Relaxed structures from a DFT study of these cases:
- an O vacancy with added 2 Cl near the interface of amorphous Al2O3 on amorphous InGaZnO4
- an O vacancy near the interface of amorphous Al2O3 on amorphous InGaZnO4

They can include metastable forms and reference structures, such as a clean host or a free molecule. Learned potentials proposed many of the starting structures, and made any amorphous part.

A periodic cell (Al52Cl2Ga20In20O157Zn20), relaxed in r2SCAN:
271
Lattice="11 0 0 0 11 0 0 0 25.6374" pbc="T T T"
O 0.284 9.906 0.228
Ga 8.272 3.731 0.303
O 7.573 9.47 0.265
In 2.566 3.962 0.482
Zn 6.883 0.24 0.637
O 5.709 7.16 0.647
Zn 3.589 0.546 0.71
Ga 5.692 5.284 1.087
O 8.957 5.321 1.05
In 3.588 7.512 1.092
O 1.398 7.705 1.145
In 9.42 9.093 1.097
O 5.878 3.243 1.174
In 10.943 6.133 1.173
O 3.836 5.386 1.331
O 3.105 2.239 1.616
O 9.066 2.652 1.588
Zn 10.976 2.886 1.642
O 3.38 9.776 1.568
O 0.422 0.964 1.72
Zn 1.505 9.656 1.799
O 5.709 0.331 2.221
O 0.9 4.474 2.209
Ga 5.827 2.116 2.57
O 9.71 7.516 2.552
O 8.852 10.516 2.605
O 6.424 5.565 2.867
Zn 8.472 5.792 2.908
Ga 10.43 0.308 3.102
O 4.391 7.717 3.089
Ga 2.917 2.068 3.41
In 4.418 9.925 3.413
Zn 8.864 2.863 3.497
O 0.482 9.73 3.478
O 7.169 2.027 3.836
O 1.155 6.721 3.755
O 4.652 2.73 3.893
Zn 5.029 4.738 4.019
Ga 1.358 4.862 3.993
Ga 10.835 7.98 3.957
O 3.037 0.398 4.093
O 9.323 4.562 4.222
In 6.146 7.382 4.234
Zn 2.969 7.154 4.314
O 10.082 1.515 4.403
O 1.697 3.001 4.354
O 6.187 9.465 4.415
In 7.614 10.981 4.372
O 3.239 5.211 4.608
Zn 1.734 10.238 4.923
O 8.022 6.977 4.975
O 3.139 8.917 5.082
Ga 5.781 2.428 5.5
O 6.231 4.232 5.537
Zn 0.125 2.704 5.589
O 10.789 8.162 5.764
O 8.9 10.193 5.821
O 0.822 4.816 5.894
In 8.265 5.045 5.913
O 6.709 0.977 6.08
O 5.229 6.832 6.104
In 2.79 4.019 6.366
O 4.189 2.333 6.582
In 8.741 8.257 6.608
Zn 0.369 6.496 6.653
O 1.058 10.74 6.669
In 4.145 8.394 6.843
Zn 2.812 0.904 7.034
O 1.514 2.439 7.077
O 9.716 2.44 7.097
In 9.955 0.307 7.21
O 9.471 6.328 7.276
O 4.295 10.477 7.335
Zn 5.688 5.424 7.432
O 2.025 7.599 7.362
Ga 1.006 9.127 7.586
O 7.467 4.532 7.807
O 7 8.824 7.762
In 6.473 10.884 7.795
O 4.033 4.531 8.008
O 10.271 9.135 8.284
Ga 4.427 2.745 8.514
O 8.38 0.4 8.636
In 8.101 2.667 8.603
In 0.209 2.98 8.633
O 6.091 1.953 8.703
Zn 8.698 5.61 8.934
O 4.296 8.35 8.993
O 3.338 1.222 9.168
O 2.045 9.705 9.178
Ga 3.928 10.259 9.198
O 10.906 0.978 9.296
Zn 2.463 7.623 9.36
O 9.6 3.982 9.539
O 5.957 6.105 9.453
O 1.824 3.733 9.692
O 0.569 6.99 9.686
In 6.335 8.174 9.652
Ga 10.137 8.14 9.86
Zn 1.586 0.387 9.962
O 8.44 7.316 9.958
O 5.675 10.425 9.961
O 4.524 3.411 10.427
Ga 4.715 5.256 10.453
In 9.372 0.343 10.591
Zn 6.077 1.449 10.616
O 8.002 1.944 10.728
O 3.167 6.381 10.732
In 1.118 5.305 10.815
Ga 2.851 2.814 11.013
O 9.969 9.422 11.247
O 2.022 1.286 11.587
Zn 8.078 6.584 11.732
O 3.338 9.317 11.85
O 0.011 3.725 11.911
O 7.636 4.75 12.009
Ga 4.107 7.492 12.037
O 5.825 8.337 11.963
In 9.01 3.141 12.116
O 5.131 1.2 12.236
Cl 10.344 6.387 12.231
Zn 5.032 10.294 12.211
O 5.139 5.783 12.302
O 2.498 4.104 12.351
O 10.081 1.07 12.56
Ga 0.886 1.115 13.015
Ga 9.909 8.837 13.044
O 8.222 7.904 13.169
Al 6.448 4.94 13.251
Al 0.972 3.941 13.354
Ga 2.327 9.145 13.406
O 7.743 2.029 13.618
Zn 3.711 4.905 13.624
O 3.204 7.354 13.609
O 0.657 8.267 13.566
Ga 5.907 1.982 13.698
O 5.359 3.717 13.81
Ga 6.575 8.436 13.797
O 6.167 10.2 14.04
O 1.458 10.718 13.98
O 1.048 2.467 14.227
O 1.379 5.31 14.331
Cl 9.56 4.229 14.441
O 9.515 9.906 14.491
Al 0.755 6.916 14.729
In 9.133 0.969 14.75
O 7.071 5.701 14.764
O 3.119 9.308 15.163
O 5.593 7.69 15.271
O 5.263 1.458 15.394
O 3.983 5.728 15.42
O 10.14 7.144 15.411
Al 3.603 7.58 15.444
Al 8.541 6.367 15.733
Al 6.08 10.912 15.665
O 2.923 3.415 15.827
Al 1.862 10.406 15.754
Al 5.653 5.745 15.95
Al 9.778 8.878 15.932
O 1.918 6.979 16.031
Al 1.244 2.502 16.067
Al 2.241 5.093 16.077
O 7.749 0.202 16.223
O 10.383 1.906 16.198
O 8.126 8.142 16.212
O 2.098 1 16.359
Al 4.462 2.759 16.408
O 0.35 9.613 16.428
O 0.558 4.178 16.581
O 5.665 4.083 16.724
Al 9.763 3.52 16.794
O 5.473 9.771 16.835
Al 6.485 8.237 16.935
O 8.735 5.074 16.962
O 7.999 2.712 17.199
O 6.537 6.407 17.37
O 3.968 7.686 17.353
Al 7.215 4.226 17.575
O 2.619 10.135 17.707
Al 7.849 1.072 17.777
O 4.192 1.924 17.935
O 2.521 5.197 17.863
Al 4.127 9.338 17.881
Al 2.524 1.032 18.197
O 1.385 2.478 18.198
Al 0.863 9.529 18.158
Al 2.674 6.877 18.297
Al 1.081 4.293 18.495
O 10.086 3.404 18.607
O 1.302 7.906 18.64
O 6.425 0.511 18.657
O 6.78 8.514 18.7
O 10.116 9.023 18.669
O 9.284 0.759 18.765
O 0.777 0.147 18.948
Al 10.813 1.775 18.915
O 10.99 5.67 18.868
Al 7.156 6.768 19.111
O 7.424 4.673 19.284
Al 9.371 4.97 19.346
Al 10.623 7.362 19.32
O 8.872 6.748 19.387
Al 5.051 1.483 19.474
O 4.529 9.328 19.642
Al 9.443 10.262 19.717
Al 6.351 9.948 19.81
O 3.288 0.832 19.906
O 3.418 6.744 19.929
O 1.806 4.235 20.301
O 5.912 6.356 20.313
O 5.941 2.773 20.439
O 0.379 1.863 20.627
O 7.946 10.195 20.553
Al 4.808 7.727 20.737
Al 0.935 0.131 20.822
Al 6.101 4.595 20.767
O 5.522 0.329 20.894
O 2.026 9.701 20.879
O 9.743 4.647 21.036
Al 2.904 5.452 21
O 0.054 7.397 21.044
Al 3.72 10.415 20.98
O 10.385 10.343 21.165
O 6.184 8.737 21.45
Al 1.31 3.021 21.489
O 4.331 4.55 21.594
Al 6.554 1.631 21.811
Al 1.631 8.117 21.786
Al 0.053 5.732 21.885
O 3.609 8.246 22.011
O 1.838 6.261 22.158
Al 7.558 9.582 22.162
O 8.22 2.306 22.25
O 7.145 4.841 22.282
Al 8.796 4.136 22.432
O 2.686 2.417 22.493
O 1 0.365 22.627
O 0.508 4.003 22.676
O 3.843 10.897 22.778
Al 4.118 3.37 22.904
Al 10.571 10.186 22.943
O 6.96 0.079 23.021
O 9.019 9.045 23.036
O 5.591 2.411 23.109
O 9.793 5.899 23.173
Al 2.469 0.837 23.345
O 0.719 8.774 23.296
O 4.998 6.412 23.58
Al 4.137 7.89 23.636
Al 6.553 5.749 23.699
Al 5.326 10.803 23.744
Al 9.272 7.433 23.805
Al 8.671 1.678 23.869
O 9.966 0.504 24.215
O 9.294 3.502 24.184
O 7.562 7.142 24.2
Al 0.07 3.953 24.343
O 5.365 9.1 24.26
O 4.048 3.496 24.672
O 2.827 8.033 24.772
O 2.165 0.559 25.014
Al 5.703 2.661 25
Al 1.041 8.362 25.03
O 6.68 4.581 25.065
O 5.172 0.827 25.186
O 7.477 1.937 25.172
O 0.986 5.156 25.23
Al 6.569 8.212 25.218
O 0.56 2.585 25.34
O 10.244 7.66 25.277
Al 0.445 0.749 25.502

A periodic cell (Al52Cl2Ga20In20O157Zn20, charge +1, net moment 1 μB), relaxed in r2SCAN:
271
Lattice="11 0 0 0 11 0 0 0 25.6374" pbc="T T T"
O 7.581 9.486 0.235
O 0.297 9.928 0.236
Ga 8.309 3.761 0.311
In 2.584 3.967 0.481
Zn 6.992 0.269 0.718
Zn 3.583 0.556 0.708
O 5.706 7.185 0.65
In 9.423 9.109 1.048
Ga 5.704 5.305 1.068
O 8.965 5.343 1.095
In 3.586 7.517 1.095
O 5.866 3.253 1.17
In 10.945 6.162 1.187
O 1.402 7.731 1.16
O 3.85 5.387 1.337
O 3.114 2.234 1.644
O 9.113 2.676 1.598
Zn 0.014 2.92 1.643
O 3.344 9.836 1.62
O 0.432 0.992 1.739
Zn 1.468 9.664 1.842
O 0.929 4.511 2.188
O 5.814 0.317 2.366
O 8.761 10.659 2.406
O 9.629 7.575 2.549
Ga 5.769 2.152 2.568
O 6.398 5.582 2.857
Zn 8.443 5.847 2.945
Ga 10.336 0.346 3.043
O 4.289 7.716 3.094
Ga 2.835 2.069 3.431
Zn 8.833 2.933 3.477
O 0.362 9.768 3.475
In 4.257 9.909 3.507
O 1.024 6.755 3.744
O 7.145 2.149 3.805
O 4.581 2.74 3.888
Zn 4.955 4.748 3.938
Ga 1.323 4.913 3.975
Ga 10.712 8.028 3.985
In 7.343 10.961 4.089
O 2.921 0.426 4.198
O 1.612 3.047 4.333
O 9.367 4.587 4.25
Zn 2.854 7.158 4.269
In 6.036 7.352 4.261
O 10.079 1.512 4.439
O 6.013 9.414 4.471
O 3.185 5.228 4.576
O 7.927 6.923 4.984
Zn 1.568 10.261 4.984
O 2.919 8.894 5.091
O 8.742 10.086 5.407
Ga 5.72 2.489 5.473
O 6.157 4.301 5.506
Zn 0.096 2.986 5.594
O 10.637 8.183 5.796
O 6.567 0.944 5.899
O 0.832 4.927 5.913
In 8.278 5.014 5.946
O 5.037 6.884 6.085
In 9.711 0.6 6.399
In 2.779 4.093 6.388
In 8.62 8.279 6.548
O 4.157 2.391 6.59
Zn 0.251 6.551 6.724
O 0.756 10.799 6.663
In 3.853 8.344 6.885
Zn 2.741 0.964 6.993
O 9.697 2.683 6.976
O 1.495 2.512 7.082
O 4.124 10.457 7.249
Zn 5.64 5.434 7.296
O 9.371 6.351 7.386
O 1.731 7.717 7.525
In 6.323 10.878 7.616
Ga 0.741 9.296 7.745
O 7.409 4.46 7.764
O 7.006 8.879 7.754
O 4.008 4.564 8.031
O 8.396 0.489 8.06
In 8.053 2.595 8.523
Ga 4.384 2.72 8.537
O 10.036 9.115 8.53
O 6.045 1.872 8.659
In 0.214 3.025 8.661
Zn 8.515 5.511 9.002
O 4.121 8.409 9.01
O 3.26 1.188 9.099
Ga 3.831 10.305 9.145
O 5.799 6.226 9.168
O 1.875 9.789 9.237
Zn 2.225 7.754 9.5
O 10.914 1.171 9.559
O 9.488 3.819 9.596
In 6.228 8.216 9.583
O 1.71 3.934 9.784
O 5.654 10.4 9.788
In 9.369 10.871 9.835
Ga 9.862 7.942 10.012
Zn 1.575 0.472 10.095
Ga 4.55 5.317 10.143
O 0.389 7.004 10.093
O 8.22 7.094 10.16
O 4.314 3.457 10.324
Zn 6.204 1.225 10.566
O 8.167 1.355 10.619
O 3.064 6.439 10.688
Cl 6.835 3.818 10.842
Ga 2.713 2.947 11.061
In 1.129 5.448 11.175
O 9.739 9.355 11.242
O 2.105 1.342 11.698
In 9.308 2.795 11.651
O 3.32 9.335 11.828
O 0.157 3.621 11.904
O 5.285 5.954 11.914
Zn 7.348 6.429 11.875
Ga 4.155 7.524 11.927
O 5.859 8.476 11.963
O 5.211 1.171 12.2
Zn 4.978 10.297 12.331
O 8.258 4.728 12.408
O 2.694 4.099 12.542
O 10.127 1.159 12.86
Ga 9.758 8.899 13.032
Ga 0.949 1.152 13.12
O 8.236 7.748 13.183
O 0.802 5.646 13.34
O 0.526 8.26 13.345
Al 1.075 3.938 13.357
Zn 4.218 4.991 13.378
Ga 2.27 9.085 13.352
O 3.281 7.308 13.512
Ga 5.853 2.001 13.661
O 7.725 2.294 13.81
O 5.708 3.832 13.827
Ga 6.643 8.451 13.792
Al 7.474 4.119 13.921
O 1.508 10.688 13.998
O 6.22 10.206 14.076
O 1.194 2.53 14.317
Al 0.669 6.895 14.5
O 9.476 9.906 14.529
Cl 9.727 4.153 14.588
In 9.233 1.039 14.792
O 7.363 5.537 15.024
O 3.087 9.181 15.125
Al 3.62 7.473 15.348
O 5.734 7.61 15.256
O 5.295 1.457 15.375
O 4.118 5.675 15.373
O 10.204 7.165 15.434
O 1.929 6.686 15.685
Al 6.151 10.927 15.69
Al 1.946 10.382 15.755
O 3.055 3.4 15.9
Al 5.789 5.714 15.916
Al 9.855 8.896 15.942
Al 8.673 6.404 15.961
Al 1.374 2.503 16.137
O 7.807 0.283 16.226
Al 2.477 5.046 16.217
O 10.511 1.906 16.312
O 8.239 8.163 16.34
O 2.21 0.977 16.359
O 0.426 9.611 16.424
Al 4.578 2.736 16.459
O 0.732 4.223 16.541
O 5.761 4.064 16.767
O 5.533 9.731 16.816
Al 9.892 3.536 16.852
Al 6.569 8.219 16.951
O 8.111 2.762 17.235
O 8.917 5.105 17.173
O 3.932 7.644 17.303
O 6.627 6.385 17.405
Al 7.3 4.267 17.633
O 2.701 10.112 17.694
Al 7.926 1.11 17.801
Al 4.19 9.287 17.869
O 4.286 1.888 17.96
O 2.632 5.224 17.96
Al 2.616 1.005 18.208
O 1.511 2.492 18.186
Al 0.94 9.533 18.155
Al 2.774 6.884 18.431
O 10.257 3.427 18.636
Al 1.158 4.301 18.556
O 1.376 7.898 18.601
O 6.502 0.512 18.663
O 6.813 8.505 18.72
O 10.205 9.044 18.688
O 9.36 0.775 18.777
O 0.874 0.157 18.927
Al 10.915 1.763 18.879
O 0.085 5.699 18.892
Al 7.218 6.778 19.163
O 7.485 4.682 19.343
Al 9.449 5.004 19.32
Al 10.694 7.384 19.333
O 8.941 6.782 19.406
Al 5.118 1.464 19.507
O 4.581 9.303 19.643
Al 9.497 10.274 19.725
Al 6.407 9.945 19.819
O 3.355 0.812 19.925
O 3.485 6.755 20.03
O 1.867 4.251 20.346
O 5.967 6.359 20.35
O 5.993 2.765 20.47
O 0.459 1.865 20.602
O 8.002 10.193 20.559
Al 1 0.14 20.817
Al 6.161 4.59 20.794
Al 4.885 7.735 20.799
O 5.588 0.31 20.907
O 2.068 9.698 20.876
O 9.796 4.671 21.026
Al 3.772 10.388 21.007
Al 2.962 5.449 21.083
O 0.131 7.412 21.051
O 10.444 10.361 21.164
Al 1.346 3.02 21.508
O 6.25 8.742 21.475
O 4.394 4.542 21.635
Al 6.611 1.627 21.836
Al 1.679 8.136 21.815
Al 0.101 5.746 21.889
O 3.663 8.312 22.036
O 1.887 6.279 22.212
Al 7.612 9.604 22.179
O 8.269 2.324 22.268
O 7.191 4.844 22.308
Al 8.854 4.163 22.432
O 2.722 2.429 22.509
O 1.047 0.382 22.621
O 0.53 4.007 22.684
O 3.899 10.926 22.801
Al 4.166 3.35 22.924
Al 10.62 10.211 22.942
O 7.013 0.095 23.046
O 9.072 9.064 23.043
O 5.628 2.377 23.143
O 9.825 5.914 23.165
O 0.766 8.803 23.308
Al 2.509 0.847 23.351
O 5.035 6.449 23.568
Al 6.585 5.765 23.706
Al 4.167 7.925 23.66
Al 9.3 7.445 23.801
Al 5.376 10.836 23.787
Al 8.71 1.703 23.888
O 10.011 0.533 24.221
O 9.331 3.528 24.208
O 7.592 7.158 24.207
O 5.385 9.126 24.274
Al 0.106 3.975 24.355
O 4.08 3.489 24.687
O 2.851 8.054 24.792
O 2.182 0.566 25.014
Al 5.732 2.652 25.029
Al 1.064 8.385 25.042
O 6.707 4.61 25.086
O 7.519 1.961 25.2
O 1.006 5.188 25.237
Al 6.581 8.223 25.217
O 5.224 0.822 25.266
O 10.274 7.669 25.272
O 0.611 2.609 25.352
Al 0.468 0.77 25.509

A periodic cell (Al52Cl2Ga20In20O157Zn20, charge +2), relaxed in r2SCAN:
271
Lattice="11 0 0 0 11 0 0 0 25.6374" pbc="T T T"
O 7.552 9.481 0.24
O 0.276 9.931 0.232
Ga 8.304 3.745 0.299
In 2.573 3.966 0.484
Zn 6.988 0.269 0.739
Zn 3.569 0.563 0.704
O 5.678 7.19 0.653
In 9.4 9.111 1.028
Ga 5.697 5.31 1.053
O 8.948 5.335 1.074
In 3.566 7.504 1.115
O 5.855 3.263 1.169
In 10.923 6.161 1.16
O 1.389 7.734 1.172
O 3.843 5.375 1.371
O 9.11 2.679 1.61
Zn 0.012 2.936 1.65
O 0.421 0.998 1.737
O 3.12 2.225 1.683
O 3.285 9.911 1.711
Zn 1.419 9.665 1.838
O 0.914 4.542 2.19
O 5.783 0.331 2.409
O 8.704 10.683 2.377
O 9.6 7.574 2.532
Ga 5.716 2.172 2.563
O 6.382 5.618 2.849
Zn 8.413 5.851 2.908
Ga 10.278 0.376 3.006
O 4.262 7.749 3.114
Ga 2.822 2.097 3.462
Zn 8.815 2.972 3.476
O 0.296 9.782 3.461
In 4.202 9.946 3.566
O 7.104 2.209 3.805
O 1.007 6.776 3.794
O 4.565 2.779 3.91
Zn 4.922 4.791 3.9
Ga 1.294 4.934 3.986
Ga 10.662 8.026 3.975
In 7.298 10.981 4.079
O 9.356 4.631 4.241
O 1.554 3.067 4.295
Zn 2.841 7.178 4.303
In 6.015 7.395 4.27
O 2.899 0.528 4.445
O 10.035 1.532 4.417
O 3.164 5.241 4.594
O 5.943 9.466 4.555
O 7.901 6.979 4.994
Zn 1.448 10.217 4.984
O 2.88 8.941 5.104
Ga 5.819 2.574 5.434
O 8.699 10.072 5.358
O 6.173 4.401 5.487
Zn 0.14 2.954 5.614
O 10.62 8.202 5.787
O 6.651 1.024 5.927
In 8.281 5.08 5.935
O 0.838 4.927 5.964
O 4.989 6.94 6.088
In 9.661 0.591 6.337
In 2.8 4.164 6.436
Zn 2.915 1.015 6.523
O 4.266 2.495 6.595
In 8.612 8.303 6.553
O 0.65 10.804 6.643
Zn 0.261 6.584 6.717
In 3.842 8.427 6.896
O 1.615 2.462 7.043
O 9.794 2.642 7.014
Zn 5.665 5.493 7.266
O 4.112 10.579 7.264
O 9.374 6.376 7.378
O 1.727 7.775 7.534
In 6.344 10.917 7.611
Ga 0.725 9.341 7.747
O 7.43 4.455 7.764
O 7.008 8.915 7.756
O 8.435 0.478 8.053
O 4.04 4.633 8.067
In 8.106 2.591 8.491
Ga 4.458 2.746 8.513
In 0.314 2.969 8.641
O 10.046 9.103 8.567
O 6.112 1.899 8.682
Zn 8.553 5.515 8.987
O 4.1 8.506 9.004
O 5.857 6.287 9.142
O 1.866 9.884 9.22
Ga 3.815 10.431 9.15
O 3.369 1.329 9.373
Zn 2.225 7.833 9.516
O 9.519 3.806 9.576
In 6.209 8.281 9.581
O 10.845 1.27 9.809
O 1.852 3.83 9.759
O 5.671 10.434 9.75
In 9.35 10.83 9.826
Ga 4.548 5.388 10.043
Ga 9.909 7.908 10.045
O 0.448 6.982 10.106
Zn 1.525 0.46 10.198
O 8.272 7.054 10.186
O 4.558 3.527 10.298
Zn 6.212 1.182 10.582
O 8.154 1.357 10.603
O 3.105 6.477 10.649
Ga 2.949 2.778 10.971
Cl 6.752 3.84 11.133
In 1.256 5.391 11.12
O 9.753 9.338 11.252
In 9.567 2.613 11.493
O 2.128 1.311 11.765
O 3.309 9.337 11.84
O 0.23 3.67 11.874
O 5.317 6.002 11.889
Zn 7.298 6.539 11.864
Ga 4.179 7.553 11.93
O 5.88 8.523 11.943
O 5.172 1.191 12.196
O 8.012 4.466 12.166
O 2.839 4.006 12.43
Zn 4.934 10.316 12.393
O 10.165 1.106 12.876
Ga 9.781 8.872 13.041
Ga 0.983 1.102 13.182
O 8.231 7.73 13.183
Al 1.253 3.879 13.28
O 0.534 8.193 13.316
Zn 4.256 4.999 13.354
O 1.004 5.582 13.354
Ga 2.269 9.044 13.375
O 3.315 7.304 13.509
Ga 5.816 1.97 13.698
O 5.705 3.806 13.846
Ga 6.65 8.465 13.813
O 7.678 2.222 13.883
Al 7.484 4.037 13.939
O 1.483 10.621 14.038
O 6.198 10.215 14.082
O 1.226 2.523 14.305
Cl 9.704 4.17 14.431
Al 0.688 6.832 14.484
O 9.475 9.876 14.528
In 9.209 1.008 14.796
O 7.35 5.524 14.957
O 3.109 9.167 15.132
O 5.739 7.603 15.248
O 5.249 1.427 15.4
O 4.118 5.661 15.357
O 10.203 7.132 15.383
Al 3.632 7.459 15.359
O 1.933 6.694 15.696
Al 6.134 10.916 15.715
Al 1.957 10.346 15.792
O 3.041 3.394 15.901
Al 5.792 5.689 15.894
Al 8.666 6.378 15.906
Al 9.865 8.859 15.936
Al 1.362 2.497 16.131
O 7.797 0.244 16.239
Al 2.46 5.041 16.207
O 10.495 1.917 16.256
O 8.244 8.132 16.32
O 2.187 0.963 16.362
O 0.424 9.575 16.437
Al 4.559 2.73 16.473
O 0.705 4.218 16.515
Al 9.89 3.533 16.825
O 5.762 4.046 16.752
O 5.528 9.704 16.822
Al 6.577 8.198 16.951
O 8.903 5.077 17.105
O 8.104 2.737 17.218
O 3.932 7.622 17.308
O 6.628 6.364 17.383
Al 7.301 4.244 17.618
O 2.695 10.092 17.69
Al 7.915 1.092 17.803
Al 4.185 9.265 17.875
O 4.263 1.887 17.974
O 2.617 5.208 17.951
Al 2.598 0.995 18.213
O 1.488 2.485 18.178
Al 0.929 9.513 18.172
Al 2.769 6.865 18.433
O 10.236 3.414 18.62
Al 1.15 4.29 18.555
O 1.37 7.879 18.614
O 6.486 0.5 18.662
O 6.816 8.485 18.718
O 10.198 9.028 18.702
O 9.355 0.761 18.774
O 0.87 0.149 18.926
Al 10.9 1.757 18.89
O 0.073 5.679 18.893
Al 7.214 6.753 19.151
O 7.486 4.662 19.329
Al 9.443 4.98 19.333
Al 10.684 7.364 19.336
O 8.935 6.755 19.396
Al 5.102 1.45 19.513
O 4.578 9.287 19.645
Al 9.488 10.262 19.728
Al 6.4 9.93 19.818
O 3.341 0.792 19.932
O 3.482 6.74 20.032
O 1.863 4.24 20.344
O 5.963 6.341 20.341
O 5.978 2.754 20.474
O 0.451 1.858 20.605
O 7.992 10.188 20.561
Al 0.995 0.131 20.818
Al 6.152 4.577 20.79
Al 4.882 7.72 20.8
O 5.58 0.296 20.913
O 2.055 9.684 20.875
O 9.79 4.652 21.036
Al 3.764 10.366 21.016
Al 2.956 5.439 21.087
O 0.114 7.395 21.057
O 10.436 10.357 21.166
Al 1.342 3.013 21.509
O 6.247 8.726 21.478
O 4.389 4.537 21.646
Al 6.598 1.618 21.834
Al 1.666 8.123 21.81
Al 0.095 5.733 21.896
O 3.658 8.31 22.035
O 1.882 6.273 22.214
Al 7.604 9.598 22.18
O 8.253 2.317 22.268
O 7.181 4.836 22.306
Al 8.839 4.147 22.435
O 2.716 2.419 22.512
O 1.04 0.372 22.625
O 0.535 4.002 22.687
O 3.893 10.919 22.811
Al 4.156 3.341 22.929
Al 10.613 10.203 22.941
O 9.065 9.058 23.048
O 7.016 0.094 23.056
O 5.615 2.36 23.153
O 9.821 5.899 23.176
O 0.761 8.794 23.309
Al 2.502 0.838 23.352
O 5.024 6.454 23.582
Al 6.573 5.762 23.698
Al 4.155 7.931 23.664
Al 9.29 7.435 23.796
Al 5.373 10.841 23.793
Al 8.687 1.682 23.882
O 10.003 0.532 24.224
O 9.325 3.513 24.207
O 7.583 7.151 24.212
O 5.375 9.131 24.274
Al 0.098 3.978 24.351
O 4.067 3.48 24.697
O 2.851 8.074 24.818
O 2.171 0.568 25.019
Al 5.726 2.652 25.03
Al 1.056 8.387 25.04
O 6.692 4.605 25.079
O 7.512 1.961 25.21
O 1.005 5.191 25.232
Al 6.561 8.216 25.21
O 5.223 0.818 25.287
O 10.266 7.668 25.27
O 0.614 2.62 25.363
Al 0.454 0.778 25.503
